Relaxed structures from a DFT study of the (411) twin boundary in rutile SnO2

They can include metastable forms and reference structures, such as a clean host or a free molecule. Learned potentials proposed many of the starting structures, and made any amorphous part.

One form of the boundary (108 O and 54 Sn atoms), relaxed in r2SCAN:
162
Lattice="5.7357 0 0 -1.4085 11.6414 0 -2.3821 -5.1224 30.0738" pbc="T T T"
Sn 0 0 0
Sn -0.704 5.821 0
O 4.422 9.581 0.012
O 0.937 4.693 0.537
O 1.537 9.373 0.556
O 3.816 4.481 1.03
Sn 3.206 8.264 1.021
O 4.075 0.378 1.176
Sn 3.982 2.431 1.153
O -0.832 7.167 1.519
O 1.18 0.141 1.719
O 2.051 6.868 2.009
Sn 2.117 4.801 2.181
Sn 1.462 10.712 2.185
O 2.274 2.753 2.284
O 3.151 9.589 2.585
O -0.571 2.555 2.898
Sn 0.383 7.253 3.133
O 0.314 9.341 3.18
O 0.433 5.179 3.335
Sn 1.118 1.454 3.383
O 2.781 0.36 3.847
O 3.281 4.845 3.849
O -1.298 7.647 4.218
Sn -1.4 9.744 4.235
O -0.121 0.136 4.322
Sn -0.707 3.841 4.517
O 1.598 7.301 4.734
O 1.006 2.818 5.078
Sn 3.354 6.313 5.2
O 2.567 9.999 5.285
Sn 3.986 0.415 5.643
O 3.821 2.505 5.599
O -1.017 5.117 6.032
O -0.45 9.57 6.033
Sn 1.396 8.69 6.239
O 2.259 0.712 6.744
Sn 2.176 2.768 6.796
O 2.977 7.401 6.784
O 0.129 7.403 7.119
O -0.635 0.237 7.237
Sn -1.502 8.634 7.705
O 1.822 4.733 7.783
O 2.354 9.499 7.936
Sn 0.944 0.317 8.369
O 0.961 2.363 8.4
Sn 0.391 6.113 8.565
O -0.348 9.901 8.661
O 3.585 2.668 8.91
O -1.331 7.146 9.148
O 2.621 -0.025 9.634
O 1.509 7.433 9.618
Sn 2.021 3.687 9.661
Sn 1.378 9.584 9.716
O -0.193 0.237 10.127
O 0.336 4.784 10.063
Sn 3.866 1.346 10.485
O 3.208 5.054 10.647
O 3.095 9.185 10.747
Sn 3.159 7.111 10.774
O 2.191 2.394 11.211
O 0.177 9.415 11.342
O -0.683 2.646 11.62
Sn -0.092 -1.065 11.753
Sn -0.854 4.677 11.796
O -0.924 6.73 11.927
O 3.955 0.023 12.191
O 1.934 7.009 12.418
O 1.094 0.231 12.78
Sn 0.973 2.28 12.842
O 0.838 4.345 12.93
Sn 0.247 8.103 12.93
O -1.425 9.224 13.355
O 3.685 4.557 13.453
O 2.874 -2.19 13.888
Sn 2.8 -0.121 13.891
O 2.631 1.929 14.037
Sn 2.024 5.677 13.988
O -0.231 2.154 14.503
O 0.369 6.788 14.507
Sn -1.191 -2.561 15.037
Sn -1.895 3.26 15.037
O 3.24 7.008 14.988
O -1.295 -0.489 15.086
O 1.576 -0.269 15.567
O 2.176 4.365 15.571
O -0.686 4.59 16.037
Sn -0.079 0.842 16.085
Sn -0.855 6.64 16.183
O -0.929 8.709 16.186
O -1.74 1.962 16.62
O 3.37 -2.705 16.719
Sn 1.698 -1.584 17.143
O 1.107 2.174 17.144
Sn 0.972 4.239 17.231
O 0.851 6.288 17.294
O 0.011 -0.49 17.656
O -2.01 6.496 17.883
O 2.869 -0.211 18.147
Sn 2.799 1.842 18.278
Sn 2.037 7.584 18.321
O 2.628 3.873 18.454
O 1.768 -2.896 18.731
O -0.246 4.125 18.863
O -1.149 -2.666 19.327
Sn -1.214 -0.592 19.3
O -1.263 1.465 19.427
Sn -1.921 5.173 19.589
O 2.138 6.282 19.947
O 1.609 1.735 20.011
Sn 0.567 -3.064 20.358
Sn -0.076 2.832 20.412
O -0.676 6.544 20.439
O 0.436 -0.914 20.456
O 3.276 -0.627 20.926
O -1.64 3.851 21.163
O 2.293 -3.382 21.412
Sn 1.554 0.406 21.509
O 0.984 4.156 21.673
Sn 1.001 6.202 21.705
O -0.409 -2.98 22.138
O 0.123 1.786 22.291
Sn 3.447 -2.115 22.369
O 2.58 6.282 22.837
O 1.816 -0.883 22.955
O -1.032 -0.882 23.29
Sn -0.231 3.751 23.277
O -0.313 5.807 23.33
Sn 0.549 -2.171 23.835
O 2.395 -3.051 24.04
O 2.962 1.402 24.042
Sn -2.041 6.104 24.431
O -1.876 4.014 24.475
O -0.622 -3.48 24.788
Sn -1.409 0.206 24.874
O 0.939 3.702 24.996
O 0.347 -0.782 25.34
Sn 2.652 2.678 25.557
Sn 3.345 -3.225 25.839
O 2.066 6.383 25.752
O 3.243 -1.128 25.856
O -1.336 1.674 26.225
O -0.835 6.159 26.227
O 1.512 1.34 26.738
Sn 0.827 5.065 26.691
O 1.631 -2.822 26.894
Sn 1.563 -0.734 26.941
O 2.516 3.964 27.175
O -1.206 -3.07 27.488
O -0.329 3.766 27.79
Sn 0.483 -4.193 27.889
Sn -0.172 1.718 27.893
O -0.106 -0.349 28.065
O 0.765 6.378 28.355
O 2.777 -0.648 28.554
Sn -2.037 4.088 28.921
O -2.13 6.141 28.897
O -1.871 2.038 29.044
Sn -1.261 -1.745 29.052
O 0.408 -2.854 29.517
O 1.009 1.826 29.536
O -2.477 -3.062 30.061

One form of the boundary (116 O and 58 Sn atoms), relaxed in r2SCAN:
174
Lattice="5.7357 0 0 -1.4085 11.6414 0 -2.4758 -4.9021 32.1476" pbc="T T T"
Sn 0 0 0
Sn -0.704 5.821 0
O 4.44 9.587 0.106
O 0.973 4.711 0.443
O 1.575 9.33 0.663
Sn 3.933 2.417 1.033
O 3.833 4.476 0.969
O 4.047 0.352 1.133
Sn 3.277 8.257 1.168
O -0.783 7.154 1.607
O 1.172 0.078 1.69
O 2.25 2.759 2.148
Sn 2.154 4.833 2.121
O 2.072 6.924 2.161
Sn 1.477 10.656 2.211
O 5.121 2.517 2.705
O 3.159 9.599 2.771
Sn 1.059 1.425 3.2
O 0.503 5.215 3.28
Sn 0.384 7.285 3.299
O 0.292 9.37 3.34
O 2.755 0.353 3.737
O 3.395 4.971 3.736
Sn -0.684 3.865 4.287
O 4.376 7.662 4.347
O -0.087 0.102 4.451
Sn -1.383 9.691 4.518
O 1.042 2.782 4.668
O 1.48 7.422 5.05
O 3.925 2.515 5.329
Sn 3.22 6.313 5.309
Sn 3.88 0.459 5.434
O -0.774 5.338 5.746
O 2.637 10.06 5.684
O 2.109 4.912 6.185
Sn 2.137 2.768 6.399
O -0.424 9.479 6.439
O 2.335 0.757 6.596
Sn 1.458 8.728 6.739
O 3.147 7.54 6.989
O 0.318 3.285 7.121
Sn 0.514 5.313 7.299
O 0.272 7.371 7.875
O 2.957 3.064 8.139
O -0.573 0.817 8.224
Sn -1.455 8.661 8.224
Sn -0.909 2.812 8.632
O 2.377 9.467 8.569
O -0.894 4.982 8.741
O 1.688 5.345 9.084
O -0.329 10.033 9.262
Sn 0.82 0.44 9.562
O 0.814 2.46 9.79
Sn 0.083 6.268 9.985
O -1.478 7.529 9.981
O 3.87 2.812 10.429
Sn 2.116 3.857 10.447
O 2.606 0.102 10.535
Sn 1.361 9.698 10.47
O 1.369 7.665 10.646
O -0.338 0.279 11.224
O 0.464 4.884 11.36
O 3.289 5.24 11.524
Sn 3.089 7.288 11.706
O 2.988 9.354 11.696
Sn 3.737 1.41 11.838
O 0.129 9.58 12.219
O 2.113 2.561 12.254
Sn -0.142 -1.004 12.804
Sn -0.896 4.763 12.848
O -0.922 6.89 12.777
O -0.788 2.709 12.884
O 3.879 0.042 13.33
O 1.928 7.121 13.387
O 1.042 0.328 13.84
Sn 0.249 8.241 13.82
Sn 0.943 2.412 13.917
O 0.751 4.462 14.074
O -1.448 9.298 14.361
O 3.633 4.697 14.474
O 2.832 -2.099 14.903
Sn 2.697 -0.044 15.02
Sn 1.977 5.804 14.996
O 2.596 2.014 15.096
O 0.323 6.945 15.446
O -0.278 2.246 15.581
O 3.194 7.142 15.998
Sn -1.238 -2.451 16.074
O -1.343 -0.403 16.149
Sn -1.942 3.37 16.074
O 2.13 4.493 16.566
O 1.528 -0.206 16.701
O -0.745 4.725 17.051
Sn -0.846 6.784 17.127
Sn -0.126 0.935 17.152
O -0.981 8.838 17.244
O -1.782 2.042 17.674
O 3.3 -2.559 17.787
O 1.1 2.278 18.073
Sn 0.909 4.327 18.231
Sn 1.602 -1.502 18.327
O 0.81 6.411 18.307
O -0.076 -0.382 18.761
O -2.027 6.697 18.818
Sn 2.747 1.976 19.299
O 2.639 4.03 19.264
Sn 1.993 7.743 19.343
O 2.774 -0.151 19.371
O 1.722 -2.841 19.928
O -0.261 4.178 19.894
Sn -1.885 5.329 20.31
Sn -1.238 -0.549 20.442
O -1.137 -2.614 20.452
O -1.437 1.499 20.623
O 1.387 1.855 20.787
O 2.189 6.46 20.923
O 0.482 -0.926 21.501
O -0.755 6.637 21.613
Sn 0.49 -2.959 21.678
Sn -0.265 2.882 21.7
O -2.018 3.928 21.719
O 3.329 -0.79 22.167
Sn 1.769 0.471 22.163
O 1.038 4.279 22.358
Sn 1.032 6.299 22.585
O 2.181 -3.294 22.886
O 0.164 1.394 23.064
O 2.746 1.758 23.407
Sn 2.76 3.927 23.516
O -0.526 -2.728 23.579
Sn 3.306 -1.922 23.924
O 2.425 5.923 23.924
O -1.106 3.675 24.009
O 1.579 -0.632 24.272
Sn 1.337 1.427 24.849
O 1.533 3.454 25.027
O -1.296 -0.8 25.159
Sn 0.393 -1.989 25.409
O -0.484 5.982 25.552
O 2.275 -2.74 25.709
Sn -0.285 3.971 25.749
O -0.257 1.827 25.962
O 2.625 1.401 26.401
O -0.786 -3.321 26.464
Sn -2.029 6.281 26.713
Sn -1.368 0.426 26.839
O -2.073 4.225 26.818
O 0.371 -0.683 27.098
O 0.809 3.958 27.48
Sn 3.234 -2.952 27.63
O 1.938 6.637 27.696
O -2.525 -0.923 27.801
Sn 2.535 2.874 27.861
O -1.543 1.769 28.412
O -0.904 6.386 28.411
O 1.56 -2.63 28.808
Sn 1.467 -0.546 28.848
O 1.349 1.524 28.867
Sn 0.792 5.314 28.947
O -1.308 -2.86 29.377
O -3.27 4.222 29.443
Sn 0.374 -3.916 29.937
O -0.221 -0.185 29.987
Sn -0.303 1.907 30.027
O -0.399 3.98 29.999
O 2.634 -0.414 30.54
O 0.679 6.662 30.458
Sn -1.426 -1.518 30.979
O -2.196 6.387 31.015
Sn -2.081 4.323 31.115
O -1.982 2.264 31.179
O 0.277 -2.591 31.485
O 0.878 2.028 31.705
O -2.588 -2.848 32.042

One form of the boundary (112 O and 56 Sn atoms), relaxed in r2SCAN:
168
Lattice="5.7357 0 0 -1.4085 11.6414 0 2.4771 3.2568 30.7109" pbc="T T T"
Sn 2.868 0 0
Sn 2.164 5.821 0
O 2.062 7.887 0.011
O 5.109 3.534 0.457
O 3.082 10.497 0.659
Sn 1.025 2.41 0.924
O 0.251 10.333 1.124
O 0.491 6.207 1.161
Sn 0.43 8.276 1.201
O 2.728 1.345 1.482
O 3.332 6.001 1.691
O 5.599 1.015 1.907
Sn 4.997 4.871 2.08
Sn 4.341 10.657 2.342
O 4.503 8.621 2.421
O 0.944 3.755 2.477
O 1.603 8.398 2.912
O 3.825 3.507 3.022
Sn 3.97 1.426 3.074
Sn 3.282 7.285 3.382
O 2.633 11.002 3.478
O 4.917 6.128 3.758
Sn 2.119 3.905 4.106
O -0.193 10.802 4.131
O 2.275 1.836 4.151
O 1.992 5.964 4.244
O 5.348 1.587 4.514
Sn 1.422 9.591 4.595
O 3.127 8.539 5.114
O 0.441 4.092 5.255
Sn 1.429 0.682 5.548
Sn 0.369 6.151 5.474
O 0.201 8.215 5.597
O 3.289 4.119 5.724
Sn 4.773 2.79 5.984
O 1.274 10.743 6.345
O 3.146 1.6 6.556
O 4.415 6.369 6.568
O 5.797 1.206 6.925
Sn 4.232 8.343 6.915
O 1.284 5.701 7.296
Sn 3.227 5.097 7.576
O 4.038 10.318 7.555
Sn 2.627 11.813 7.58
O 4.817 3.687 7.761
O 2.809 7.748 8.147
O 2.165 3.548 8.446
O -0.034 8.465 8.523
O 0.477 12.178 8.643
Sn 0.432 4.572 8.917
Sn -0.192 10.392 9.003
O 4.408 5.598 9.298
O 2.854 12.582 9.448
Sn 1.644 7.91 9.736
Sn 2.377 2.117 9.865
O 1.632 9.973 9.902
O 1.627 5.858 9.969
O 0.604 3.102 10.401
O 4.383 10.271 10.591
O 3.503 3.421 10.971
Sn 3.39 5.532 11.044
O 3.233 7.584 11.099
Sn 2.675 11.327 11.084
O 0.397 7.819 11.497
O 0.986 12.418 11.466
Sn 5.191 3.069 12.096
O 5.101 5.141 12.132
Sn 4.464 8.868 12.111
O 3.86 12.649 12.093
O 2.807 10 12.628
O 2.224 5.366 12.699
Sn 0.563 6.498 13.115
O 5.678 10.228 13.112
Sn -0.173 12.295 13.188
O 1.129 2.714 13.26
O 4.623 7.566 13.687
O 4 2.96 13.781
O 1.747 7.81 14.167
Sn 2.315 4.052 14.279
Sn 1.598 9.864 14.294
O 1.501 11.933 14.334
O 6.385 5.18 14.744
O 4.372 12.165 14.86
O 3.515 5.394 15.285
Sn 4.106 1.628 15.355
Sn 3.402 7.449 15.355
O 3.29 9.504 15.426
O 2.432 2.733 15.851
O 0.42 9.718 15.967
O 5.303 2.965 16.377
Sn 5.206 5.034 16.417
Sn 4.489 10.846 16.432
O 5.057 7.089 16.544
O 2.804 11.938 16.93
O 2.181 7.332 17.024
Sn 6.978 2.604 17.523
O 5.676 12.184 17.451
O 1.127 4.67 17.599
Sn 6.241 8.4 17.596
O 4.581 9.532 18.012
O 3.997 4.898 18.083
O 2.944 2.249 18.618
Sn 2.34 6.03 18.6
O 1.703 9.757 18.579
Sn 1.613 11.829 18.615
O 5.818 2.481 19.245
O 6.407 7.079 19.214
Sn 4.129 3.571 19.627
O 3.572 7.314 19.612
Sn 3.414 9.366 19.667
O 3.301 11.477 19.74
O 2.422 4.627 20.12
O 6.2 11.796 20.31
O 5.177 9.04 20.742
O 5.172 4.926 20.809
Sn 4.428 12.782 20.846
Sn 5.16 6.989 20.975
O 3.95 2.316 21.263
O 2.396 9.3 21.413
Sn 6.997 4.507 21.708
Sn 6.372 10.327 21.794
O 6.328 2.721 22.068
O 6.839 6.434 22.188
O 4.639 11.35 22.265
O 3.995 7.15 22.564
O 1.987 11.212 22.95
Sn 4.177 3.085 23.131
Sn 3.578 9.801 23.135
O 2.766 4.58 23.156
O 5.52 9.198 23.414
Sn 2.572 6.556 23.796
O 1.007 13.692 23.786
O 2.389 8.529 24.143
O 3.659 13.298 24.155
O 5.53 4.155 24.366
Sn 2.031 12.108 24.727
O 3.515 10.78 24.987
O 6.603 6.683 25.114
Sn 6.435 8.748 25.237
Sn 5.375 14.216 25.163
O 6.363 10.806 25.456
O 3.677 6.359 25.597
Sn 5.382 5.308 26.115
O 1.456 13.311 26.197
O 4.812 8.934 26.467
O 6.997 4.096 26.58
Sn 4.685 10.993 26.605
O 4.529 13.062 26.559
O 1.887 8.771 26.953
O 4.172 3.896 27.233
Sn 3.522 7.613 27.329
Sn 2.835 13.472 27.637
O 2.979 11.392 27.689
O 5.201 6.5 27.799
O 5.86 11.143 28.234
O 2.301 6.278 28.29
Sn 2.463 4.241 28.369
Sn 1.807 10.028 28.631
O 1.205 13.883 28.804
O 3.472 8.897 29.02
O 4.076 13.553 29.229
Sn 6.374 6.622 29.51
O 6.553 4.565 29.587
O 6.313 8.691 29.55
Sn 5.78 12.488 29.787
O 3.723 4.401 30.052
O 1.695 11.364 30.254
O 4.743 7.011 30.7

One form of the boundary (112 O and 56 Sn atoms), relaxed in r2SCAN:
168
Lattice="5.7357 0 0 -1.4085 11.6414 0.0001 -2.091 2.4662 30.9152" pbc="T T T"
Sn 2.868 0 0
O 2.27 3.752 0.029
Sn 2.164 5.821 0
O 3.134 10.538 0.522
O 5.136 3.527 0.566
Sn 1.08 2.422 1.07
Sn 0.375 8.25 1.113
O 0.273 10.317 1.062
O 0.529 6.19 1.217
O 2.77 1.331 1.545
O 3.42 5.966 1.599
O -0.109 1.069 2.087
Sn -0.686 4.827 2.182
Sn -1.395 10.673 2.204
O 4.424 8.621 2.262
O 0.969 3.702 2.664
O 1.53 8.422 2.829
Sn 3.937 1.469 3.218
O 3.824 3.533 3.202
Sn 3.18 7.261 3.169
O 2.654 11.028 3.344
O -0.87 6.227 3.725
O -0.244 10.743 3.992
O 2.009 5.87 4.071
O 2.237 1.742 4.315
Sn 2.163 3.792 4.438
Sn 1.515 9.789 4.44
O 3.15 8.561 4.837
O 5.01 1.501 4.906
O 0.39 4.244 5.344
Sn 0.41 6.235 5.269
Sn 1.038 0.505 5.532
O 0.472 8.368 5.522
O 3.303 4 6.148
O 1.293 10.989 6.23
Sn 4.991 2.872 6.443
Sn -1.396 8.82 6.39
O 4.034 10.815 6.52
O 1.023 2.004 6.749
O 2.043 6.358 6.702
O -0.917 6.754 6.775
Sn 1.125 7.675 7.849
O 4.093 1.604 7.982
O -0.665 4.21 8.019
O 2.771 8.922 7.955
Sn 2.506 11.252 8.004
Sn 3.374 5.351 8.055
O -0.226 9.06 8.059
O 0.911 2.015 9.243
O 1.612 6.361 9.201
O 4.371 6.716 9.365
O -1.781 10.805 9.464
Sn -0.852 2.874 9.586
Sn -1.537 8.796 9.639
O 3.166 4.023 9.794
O 1.208 10.995 9.775
Sn -0.459 12.16 10.459
O 0.227 4.26 10.688
Sn 0.213 6.271 10.698
O 0.173 8.362 10.654
O 4.878 1.49 11.08
O 2.934 8.574 11.143
Sn 2.019 3.846 11.567
Sn 1.339 9.784 11.583
O 2.111 1.794 11.659
O 1.874 5.907 11.865
O -0.378 10.803 12.019
O -1.011 6.231 12.3
O 2.498 11.043 12.656
Sn 3.79 1.484 12.773
O 3.692 3.556 12.771
Sn 3.035 7.274 12.819
O 1.406 8.439 13.212
O 0.834 3.748 13.34
O -1.45 8.646 13.704
Sn -0.842 4.85 13.835
Sn -1.55 10.697 13.795
O -1.665 12.737 13.894
O 2.617 1.347 14.44
O 3.246 5.982 14.405
O 0.362 6.201 14.837
Sn 0.934 2.45 14.908
Sn 0.222 8.27 14.882
O 0.12 10.337 14.934
O -0.753 3.541 15.43
O 2.989 10.567 15.485
O 2.116 3.771 15.981
Sn 2.014 5.838 16.033
Sn 1.302 11.658 16.007
O 1.874 7.907 16.078
O -1.009 8.126 16.51
O -0.381 12.761 16.475
O 3.901 1.371 17.022
Sn 3.786 3.411 17.12
Sn 3.078 9.258 17.08
O 3.686 5.462 17.211
O 1.402 10.36 17.575
O 0.83 5.669 17.703
Sn -0.799 6.834 18.096
O -1.456 10.551 18.144
Sn -1.554 12.624 18.142
O -0.262 3.065 18.259
O 3.247 7.877 18.615
O 2.614 3.305 18.896
O 0.362 8.201 19.05
Sn 0.897 4.324 19.332
Sn 0.217 10.262 19.348
O 0.125 12.313 19.256
O -0.698 5.534 19.772
O -2.642 12.618 19.835
Sn 2.023 7.836 20.217
O 2.009 9.848 20.227
O 2.063 5.746 20.261
Sn 2.695 1.948 20.456
O 1.028 3.113 21.14
O -0.93 10.085 21.121
Sn 3.773 5.312 21.276
Sn 3.088 11.234 21.329
O 4.017 3.303 21.451
O -2.135 7.392 21.551
O 0.624 7.747 21.715
O 1.325 12.093 21.673
Sn -0.27 2.856 22.911
O 2.462 5.048 22.856
Sn -1.137 8.757 22.86
O 2.902 9.897 22.896
O -1.857 12.503 22.933
O -0.535 5.186 22.961
Sn 1.111 6.433 23.066
O 3.153 7.354 24.14
O 0.193 7.75 24.213
O 1.213 12.104 24.166
O -1.798 3.293 24.395
Sn 3.632 5.288 24.525
Sn -2.755 11.236 24.472
O 0.943 3.119 24.685
O -1.067 10.108 24.767
O 1.764 5.74 25.393
Sn 1.198 13.603 25.383
Sn 1.826 7.873 25.647
O 1.846 9.863 25.571
O -2.774 12.607 26.009
O -0.914 5.547 26.078
Sn 0.721 4.319 26.476
Sn 0.074 10.316 26.477
O 0 12.366 26.6
O 0.227 8.238 26.844
O 2.48 3.365 26.923
O 3.106 7.881 27.19
O -0.418 3.08 27.571
Sn -0.944 6.847 27.747
O -1.588 10.574 27.713
Sn -1.701 12.639 27.697
O 0.706 5.686 28.087
O 1.267 10.406 28.251
Sn 3.631 3.435 28.712
O -2.188 5.487 28.653
Sn 2.922 9.281 28.733
O 2.345 13.039 28.828
O -1.184 8.142 29.317
O -0.534 12.777 29.371
O 1.707 7.918 29.698
Sn 1.861 5.858 29.802
Sn 1.156 11.686 29.845
O 1.963 3.791 29.853
O -2.9 10.581 30.349
O -0.897 3.57 30.393
O -0.034 10.356 30.886
